Relaxed surfaces of NAs6P21Ga28 (R3)

Miller indices refer to the conventional cell with roughly a = 20.4 Å, c = 9.4 Å. A slab's termination, or an adsorbate's site, needn't be the most stable one. Unless it was free, the lattice is the bulk crystal's, which may come from another functional.

A (3-2-12) slab (18 As, 84 Ga, 3 N and 63 P atoms), relaxed in r2SCAN with the first 56 atoms held:
168
Lattice="13.3754 0 0 4.4575 22.0687 0 0 0 23.9526" pbc="T T F"
Ga 7.96 15.086 10.831
Ga 10.005 2.359 10.986
P 7.84 12.698 11.034
Ga 14.411 14.952 11.023
P 5.66 15.76 11.032
P 12.179 15.782 11.045
Ga 10.002 21.214 11.013
P 10.036 0.01 11.075
Ga 3.341 2.346 11.11
P 1.163 3.236 11.135
P 7.781 3.153 11.062
Ga 7.723 5.506 11.148
P 5.482 6.312 11.141
Ga 12.24 8.645 11.133
Ga 5.55 8.66 11.075
P 3.311 9.375 11.134
P 10.037 9.471 11.102
Ga 3.302 11.755 11.111
Ga 10.023 11.829 11.06
P 14.473 12.591 11.067
Ga 5.572 18.109 11.065
P 10.001 18.834 11.057
P 16.735 18.924 11.098
Ga 16.713 21.28 11.122
P 7.807 22.056 11.084
P 12.345 6.296 11.151
Ga 12.238 18.13 11.192
Ga 1.27 5.627 11.353
P 8.936 15.763 12.925
P 0.008 0.001 13.036
Ga 6.638 2.428 12.992
Ga 13.432 2.353 13.013
As 11.137 3.122 12.99
P 4.4 3.236 13.012
Ga 11.136 5.546 13.025
Ga 4.16 5.629 13.024
N 2.233 6.308 13.023
P 8.903 6.306 13.02
Ga 2.234 8.351 13.025
Ga 8.95 8.665 13.031
P 13.436 9.37 13.023
Ga 13.448 11.751 13.015
Ga 6.708 11.916 12.978
P 4.455 12.602 12.985
As 11.188 12.629 13.031
Ga 4.519 14.958 12.961
Ga 11.182 15.072 13.049
As 15.598 15.765 12.975
Ga 15.598 18.185 13.021
Ga 6.697 21.313 13.029
Ga 13.406 21.284 13.012
As 11.111 22.062 12.995
As 6.685 9.492 13.051
Ga 9.012 18.106 13.064
As 6.702 18.903 13.06
P 13.371 18.934 13.122
P 7.718 3.05 6.996
P 0.993 3.122 7.02
P 12.173 6.2 7.043
P 5.452 6.258 7.037
P 3.227 9.336 7.016
P 9.878 9.419 7.014
P 14.311 12.551 6.999
P 16.646 18.814 7.033
P 7.686 21.925 7.002
P 14.375 22.004 7.004
P 7.822 12.74 7.099
P 11.999 15.628 7.101
P 5.688 15.738 7.116
P 9.817 18.702 7.103
Ga 3.002 2.101 7.562
Ga 9.781 2.174 7.575
Ga 7.482 5.276 7.591
Ga 11.899 8.437 7.575
Ga 5.303 8.495 7.616
Ga 2.967 11.576 7.558
Ga 9.778 11.648 7.628
Ga 14.103 14.762 7.648
Ga 5.323 17.949 7.648
Ga 11.888 17.859 7.622
Ga 9.697 20.975 7.639
Ga 16.403 21.053 7.583
Ga 14.227 5.337 7.698
Ga 7.755 14.946 7.881
As 0.066 0.027 9.147
Ga 6.749 2.347 9.051
Ga 13.456 2.478 9.116
As 4.476 3.171 9.111
P 11.199 3.172 9.122
Ga 11.268 5.527 9.135
Ga 4.477 5.607 9.097
Ga 2.291 8.684 9.095
Ga 8.945 8.75 9.097
As 13.365 9.5 9.135
Ga 6.789 11.87 9.06
Ga 13.351 11.932 9.077
As 4.472 12.601 9.115
Ga 4.507 15.036 9.065
Ga 10.86 15.094 9.134
P 15.617 15.766 9.112
Ga 8.932 17.819 9.14
Ga 15.678 18.127 9.094
Ga 6.8 21.233 9.093
Ga 13.409 21.333 9.072
P 11.158 22.048 9.106
As 8.949 6.323 9.178
P 6.715 9.506 9.157
P 11.118 12.715 9.174
N 8.938 15.78 9.218
P 6.777 18.862 9.187
As 13.386 18.916 9.159
P 2.247 6.339 9.287
Ga 1.286 5.632 14.712
P 7.805 3.145 14.938
P 1.195 3.244 14.873
P 5.532 6.317 14.9
P 12.363 6.336 14.88
P 3.336 9.406 14.901
P 7.813 12.648 14.936
P 14.52 12.605 14.946
Ga 7.806 15.005 14.934
P 5.561 15.78 14.933
P 3.379 0.023 14.96
Ga 3.391 2.383 15.009
Ga 7.782 5.521 14.98
Ga 12.298 8.686 15.014
P 10.068 9.478 14.958
Ga 3.362 11.8 14.964
Ga 14.494 14.975 15.045
P 12.292 15.812 15.009
P 10.084 18.911 15.022
P 16.717 18.975 14.977
Ga 16.763 21.332 15.022
P 14.528 22.063 14.966
Ga 10.03 2.357 15.055
Ga 5.563 8.675 15.101
Ga 10.041 11.838 15.056
Ga 5.547 18.137 15.094
Ga 12.327 18.173 15.138
Ga 10.044 21.261 15.068
Ga 13.126 2.29 16.43
Ga 10.931 5.324 16.415
Ga 15.098 18.055 16.382
Ga 13.147 20.822 16.383
Ga 6.491 2.031 16.505
Ga 4.204 5.272 16.479
Ga 1.964 8.431 16.485
Ga 8.606 8.508 16.476
Ga 13.093 11.617 16.495
Ga 6.377 11.656 16.475
Ga 10.863 14.74 16.496
Ga 4.071 14.864 16.475
Ga 8.59 17.942 16.512
N 13.461 18.971 16.469
Ga 6.417 21.087 16.496
P 2.109 6.164 16.886
P 11.072 3.121 17.054
As 8.8 6.213 17.137
P 6.579 9.431 17.104
P 11.051 12.525 17.099
As 8.738 15.641 17.149
P 15.399 15.827 17.067
P 6.567 18.864 17.118
P 11.155 21.842 17.083
As 13.27 0.008 17.185
As 4.377 2.982 17.211
As 13.244 9.336 17.222
As 4.248 12.542 17.164

A (14-50) slab (18 As, 84 Ga, 3 N and 63 P atoms), relaxed in r2SCAN with the first 56 atoms held:
168
Lattice="9.4569 0 0 3.1523 31.2103 0 0 0 23.9582" pbc="T T F"
Ga 6.994 29.943 10.831
P 3.147 1.025 11.045
Ga 3.948 18.965 10.994
Ga 7.069 23.472 11.045
P 6.299 25.724 11.041
P 3.241 27.88 11.038
Ga 10.32 27.891 11.021
P 9.39 30.053 11.044
Ga 0.799 1.139 11.079
P 9.452 3.357 11.1
Ga 3.959 5.607 11.052
P 6.307 5.669 11.143
P 3.241 7.845 11.134
Ga 3.959 12.281 11.145
P 3.171 14.497 11.091
Ga 10.27 14.501 11.071
Ga 7.117 16.734 11.115
P 9.475 16.719 11.102
P 6.299 18.947 11.08
P 3.121 21.168 11.088
P 9.425 23.407 11.106
Ga 3.951 25.638 11.123
Ga 7.1 3.423 11.158
Ga 0.863 7.853 11.152
P 9.39 10.01 11.156
P 6.307 12.171 11.152
Ga 10.221 21.189 11.175
Ga 6.994 9.88 11.358
P 6.307 28.976 12.918
Ga 3.917 2.154 12.994
P 6.273 2.24 13.02
Ga 0.691 4.496 13.036
As 3.115 4.453 13.005
P 9.39 6.753 13.013
Ga 6.994 6.992 13.024
Ga 4.267 8.917 13.025
N 6.311 8.917 13.025
P 3.241 11.091 13.042
Ga 10.32 11.071 13.04
Ga 7.068 13.362 13.03
Ga 3.965 15.58 13.027
P 6.323 15.599 13.021
Ga 10.22 17.846 13.035
As 3.189 17.862 13.016
Ga 7.103 20.038 13.012
As 6.267 22.313 13.03
P 3.147 24.511 13.034
As 9.494 26.73 13.006
Ga 7.068 26.754 13.01
Ga 3.959 28.927 13.017
Ga 10.148 31.201 12.988
As 12.572 31.196 13.04
As 9.494 13.37 13.054
P 9.452 20.066 13.127
Ga 3.843 22.265 13.052
Ga 10.253 24.427 13.062
P 9.606 3.425 7.022
P 6.412 5.726 7.039
P 3.299 7.908 7.017
P 9.496 10.162 7.04
P 3.198 14.6 7.009
P 9.555 16.808 7.013
P 6.355 19.072 7.016
P 3.236 21.3 7.01
P 9.493 23.585 7.03
P 3.186 0.983 7.116
P 6.387 12.309 7.053
P 6.426 25.913 7.1
P 3.335 28.109 7.093
P 9.374 30.101 7.13
Ga 7.375 3.688 7.584
Ga 4.167 5.841 7.61
Ga 1.062 8.153 7.58
Ga 4.148 12.575 7.601
Ga 10.421 14.742 7.607
Ga 7.324 17.037 7.578
Ga 4.115 19.232 7.578
Ga 10.459 21.546 7.584
Ga 4.189 26.042 7.599
Ga 0.975 1.357 7.652
Ga 7.281 10.276 7.707
Ga 7.281 23.81 7.662
Ga 10.535 28.194 7.691
Ga 7.151 30.139 7.887
Ga 3.894 2.14 9.071
Ga 0.817 4.382 9.093
P 3.174 4.4 9.138
Ga 7.059 6.668 9.119
Ga 3.96 8.834 9.097
Ga 10.124 11.092 9.134
Ga 7.081 13.228 9.129
As 6.293 15.538 9.145
Ga 3.873 15.564 9.073
P 3.123 17.8 9.112
Ga 10.224 17.763 9.083
Ga 7.009 20.063 9.076
As 9.428 20.057 9.15
Ga 3.895 22.249 9.086
P 6.256 22.314 9.131
As 3.091 24.543 9.117
Ga 10.112 24.543 9.11
P 9.387 26.8 9.15
Ga 6.992 27.046 9.127
Ga 4.25 28.978 9.132
Ga 10.262 31.097 9.1
As 6.329 2.207 9.151
As 9.498 6.678 9.16
As 3.103 11.103 9.175
P 9.433 13.34 9.174
N 6.297 28.962 9.216
P 3.189 31.126 9.189
P 6.301 8.883 9.303
Ga 6.973 9.875 14.711
P 3.119 1.079 14.941
P 6.295 5.635 14.899
P 3.199 7.795 14.878
P 9.369 9.969 14.882
P 6.252 12.163 14.893
Ga 7.07 30.063 14.94
P 9.431 30.078 14.942
P 9.412 3.344 14.965
Ga 7.05 3.372 14.983
Ga 0.814 7.796 14.962
Ga 3.897 12.238 15.036
P 3.121 14.482 14.968
Ga 7.052 16.672 15.015
P 9.408 16.721 14.981
P 6.32 18.912 14.973
P 3.137 21.159 15.032
P 9.484 23.352 15.033
Ga 3.95 25.586 15.031
P 6.316 25.611 14.955
P 3.163 27.82 14.956
Ga 0.756 1.117 15.077
Ga 3.942 5.566 15.06
Ga 10.225 14.508 15.107
Ga 3.96 18.962 15.092
Ga 10.224 21.113 15.146
Ga 7.127 23.395 15.079
Ga 10.26 27.858 15.052
Ga 10.324 18.336 16.392
Ga 7.568 20.29 16.386
Ga 7.3 0.295 16.468
Ga 4.114 2.522 16.467
Ga 0.999 4.755 16.485
Ga 7.303 7.012 16.46
Ga 4.127 9.192 16.462
Ga 10.308 11.411 16.452
Ga 7.239 13.583 16.457
Ga 4.013 15.97 16.516
N 9.417 19.979 16.47
Ga 4.304 22.494 16.549
Ga 10.512 24.805 16.536
Ga 7.35 27.014 16.487
Ga 4.133 29.271 16.483
P 6.392 9.085 16.883
P 0.058 0.091 17.1
P 3.22 4.558 17.081
P 9.454 13.454 17.095
P 3.084 18.037 17.094
P 6.563 22.287 17.102
P 9.578 26.85 17.095
As 6.396 2.409 17.178
As 9.595 6.876 17.179
As 3.145 11.253 17.19
As 6.321 15.708 17.182
As 3.359 24.618 17.237
As 6.431 29.129 17.152

A (10-11) slab (12 As, 56 Ga, 2 N and 42 P atoms), relaxed in r2SCAN with the first 54 atoms held:
112
Lattice="12.2103 0 0 -4.8844 11.1908 0 0 0 30.3205" pbc="T T F"
Ga 1.847 2.885 11.222
P 3.701 4.349 11.52
Ga 5.411 8.265 11.458
P 7.252 9.808 11.524
Ga 7.898 0.093 11.757
Ga -0.526 5.735 11.766
As 9.758 1.618 12.027
P 1.32 7.202 12.09
Ga 5.504 3.088 12.346
Ga -3.075 8.701 12.394
P 7.265 4.611 12.672
P -1.219 10.12 12.678
Ga 11.625 0.397 12.975
Ga 3.301 6.192 13.006
P 1.229 1.879 13.257
N 4.883 7.459 13.261
Ga 9.121 3.407 13.549
Ga 0.629 8.927 13.53
P -1.221 4.818 13.825
P 2.506 10.307 13.835
Ga 6.464 6.423 14.035
Ga 3.027 0.646 14.16
P 8.444 7.724 14.418
As 4.901 2.125 14.49
Ga 4.354 8.953 14.549
Ga 0.656 3.664 14.677
P 2.515 5.115 15.01
P 6.073 10.577 14.99
Ga 6.789 0.862 15.339
Ga -1.926 6.504 15.31
P 8.553 2.401 15.605
As -0.013 7.954 15.658
Ga 7.93 9.467 15.908
Ga 4.255 3.905 16.034
P 6.068 5.392 16.174
P -2.448 10.912 16.247
Ga 10.35 1.147 16.473
Ga 1.877 6.723 16.598
P 3.682 8.227 16.744
As 0.019 2.662 16.791
Ga 7.925 4.175 17.033
Ga -0.619 9.74 17.159
P 9.756 5.599 17.417
P 1.231 11.182 17.418
Ga 1.879 1.445 17.748
Ga 5.411 7.005 17.758
P 3.647 2.949 18.124
As 7.295 8.532 18.055
Ga 3.095 9.998 18.223
Ga -0.63 4.416 18.333
P 9.788 0.282 18.593
P 1.244 5.792 18.692
Ga 5.483 1.706 18.911
Ga -3.036 7.307 18.938
As 7.534 0.602 6.983
P -1.164 6.266 7.045
Ga 9.004 5.433 7.645
Ga 0.513 10.963 7.569
P 4.999 3.61 7.696
P -3.664 9.232 7.68
Ga 3.849 1.664 7.904
Ga 7.437 7.297 8.086
As 2.566 6.509 8.155
P 11.074 0.847 8.284
Ga 0.472 5.412 8.42
Ga 4.225 10.896 8.538
Ga -1.826 8.018 8.55
Ga 6.734 2.321 8.656
P 8.583 3.7 9.126
P 0.04 9.327 9.143
Ga 4.216 5.12 9.309
Ga -4.441 10.682 9.336
As 2.349 1.067 9.706
Ga 10.467 2.48 9.834
P 6.018 6.636 9.831
Ga 1.874 8.05 9.909
P 0.023 4.011 10.259
P 3.68 9.505 10.367
Ga 7.921 5.437 10.604
Ga -0.603 11.065 10.622
P 6.125 1.356 10.849
As -2.388 6.992 10.811
As 7.337 3.268 19.287
P -1.227 8.796 19.321
Ga 6.7 10.311 19.546
Ga 2.97 4.547 19.636
P 1.266 0.555 19.78
P 4.818 6.07 19.788
Ga 9.215 1.978 20.169
Ga 0.549 7.513 20.209
P -1.108 3.402 20.472
As 2.453 9.035 20.478
Ga -1.891 10.535 20.807
Ga 6.588 4.986 20.879
P 4.865 0.857 21.085
P 8.57 6.415 21.149
Ga 0.879 2.29 21.304
N 2.397 3.624 21.404
Ga 4.247 7.635 21.407
Ga -1.57 5.374 21.57
P 6.014 9.218 21.62
Ga 2.131 11.146 21.617
Ga 4.161 2.959 21.91
Ga 8.148 8.514 22.146
P 8.683 1.324 22.421
Ga 2.052 5.295 22.358
P 0.142 6.621 22.416
Ga 10.667 0.119 22.57
P 5.473 4.507 22.972
As -2.81 10.298 23.138
P 0.518 0.924 23.279
P 3.984 6.161 23.291

A (10-10) slab (12 As, 56 Ga, 2 N and 42 P atoms), relaxed in r2SCAN with the first 40 atoms held:
112
Lattice="9.4569 0 0 0 20.4319 0 0 0 25.4807" pbc="T T F"
P 9.425 2.181 10.818
P 0.088 12.347 10.832
Ga 7.168 12.328 10.827
Ga 7.069 2.184 10.908
Ga 3.917 4.451 11.212
P 6.273 4.375 11.26
Ga 3.915 14.579 11.251
As 6.341 14.583 11.275
P 3.147 6.663 11.634
Ga 0.799 6.563 11.698
Ga 0.813 16.758 11.667
P 3.171 16.778 11.664
P 0.088 8.78 12.038
Ga 7.168 8.795 12.024
As 0.037 19.002 12.087
Ga 7.068 18.982 12.102
Ga 3.842 10.846 12.225
Ga 3.951 0.707 12.494
P 6.237 10.913 12.455
P 6.299 0.713 12.612
As 3.115 2.938 12.942
P 3.147 13.056 12.868
Ga 0.799 13.162 12.923
Ga 0.691 2.887 12.954
Ga 7.1 5.008 13.372
P 9.452 5.095 13.361
P 9.452 15.336 13.363
Ga 7.1 15.39 13.432
Ga 3.959 17.554 13.741
Ga 3.915 7.302 13.761
As 6.341 7.279 13.753
P 6.307 17.597 13.842
P 3.155 9.501 14.091
Ga 0.806 9.435 14.179
P 3.241 19.736 14.244
Ga 0.863 19.741 14.264
Ga 6.995 11.673 14.58
As 9.42 11.658 14.63
P 9.39 1.426 14.675
Ga 6.994 1.261 14.849
P 0.162 2.972 6.767
As 0.149 13.017 6.76
Ga 7.538 3.433 7.309
P 6.327 5.401 7.282
P 6.366 15.472 7.294
Ga 7.446 13.449 7.393
As 3.247 17.553 7.594
P 3.258 7.568 7.807
Ga 4.177 15.36 7.942
Ga 4.141 5.421 7.961
P 0.149 19.777 8.06
P 0.257 9.69 8.171
Ga 0.972 17.627 8.341
Ga 1.03 7.538 8.366
As 6.387 1.522 8.565
P 6.29 11.636 8.666
Ga 7.429 19.775 8.719
Ga 7.504 9.645 8.786
Ga 0.655 3.5 8.918
Ga 0.684 13.722 8.963
Ga 4.09 1.625 9.126
P 3.057 3.687 9.099
P 3.083 13.7 9.165
Ga 4.031 11.559 9.34
Ga 6.99 5.878 9.507
Ga 7.126 16.053 9.461
As 9.42 5.778 9.558
P 0.019 15.945 9.59
Ga 3.923 18.196 9.873
P 6.248 8.096 9.975
Ga 3.838 8.31 9.988
P 6.298 18.212 9.995
Ga 0.753 0.035 10.266
Ga 1.074 10.226 10.363
N 3.159 10.2 10.431
P 3.127 20.387 10.383
P 6.286 3.533 15.124
Ga 3.865 13.698 15.075
P 6.239 13.867 15.079
Ga 3.91 3.565 15.194
P 3.136 5.8 15.433
As 3.097 16.01 15.448
Ga 0.764 5.735 15.546
Ga 0.659 15.999 15.556
P 0.005 7.985 15.88
P 9.412 18.274 15.898
Ga 6.988 18.389 15.924
Ga 7.097 7.949 15.96
P 6.161 10.164 16.203
N 6.322 20.359 16.212
Ga 3.724 10.33 16.316
Ga 4.137 0.093 16.374
Ga 0.914 2.198 16.736
Ga 0.825 12.554 16.78
Ga 7.289 15.033 16.822
Ga 7.33 4.71 16.856
P 3.178 12.493 16.934
P 3.296 2.208 16.973
Ga 4.157 6.899 17.187
Ga 4.162 17.202 17.224
P 0.016 14.692 17.411
Ga 7.625 0.251 17.484
As 0.151 4.412 17.518
Ga 1.122 19.327 17.611
Ga 1.018 9.077 17.658
Ga 7.713 10.706 17.696
P 6.4 17.001 17.738
P 6.382 6.625 17.772
P 3.352 19.126 18.175
As 3.292 8.845 18.29
P 0.02 0.713 18.591
P 0.168 11.022 18.685
